Relaxed crystal structures

Ra2TiO4 (I4/mmm), relaxed in HSE06:
{"group": "I4/mmm", "cell": {"a": 4.053, "c": 13.803}, "sites": [["Ra", "4e", 0, 0, 0.3567], ["Ti", "2a", 0, 0, 0], ["O", "4c", 0, 0.5, 0], ["O", "4e", 0, 0, 0.1408]]}

Cd2TiO4 (Pbam), relaxed in HSE06:
{"group": "Pbam", "cell": {"a": 5.454, "b": 9.98, "c": 3.058}, "sites": [["Ti", "2a", 0, 0, 0], ["Cd", "4h", 0.0514, 0.3239, 0.5], ["O", "4h", 0.221, 0.0433, 0.5], ["O", "4g", 0.3646, 0.3187, 0]]}

MgZnTiO4 (Imma), relaxed in HSE06:
{"group": "Imma", "cell": {"a": 5.916, "b": 5.96, "c": 8.454}, "sites": [["Ti", "4a", 0, 0, 0], ["Mg", "4d", 0.25, 0.25, 0.75], ["Zn", "4e", 0, 0.25, 0.3621], ["O", "8h", 0, 0.9846, 0.2263], ["O", "8i", 0.2229, 0.25, 0.9977]]}

BaSrTiO4 (I4mm), relaxed in HSE06:
{"group": "I4mm", "cell": {"a": 3.94, "c": 12.963}, "sites": [["Ba", "2a", 0, 0, 0.643], ["Sr", "2a", 0, 0, 0.3547], ["Ti", "2a", 0, 0, -0.0067], ["O", "4b", 0, 0.5, 0.9909], ["O", "2a", 0, 0, 0.147], ["O", "2a", 0, 0, 0.8434]]}
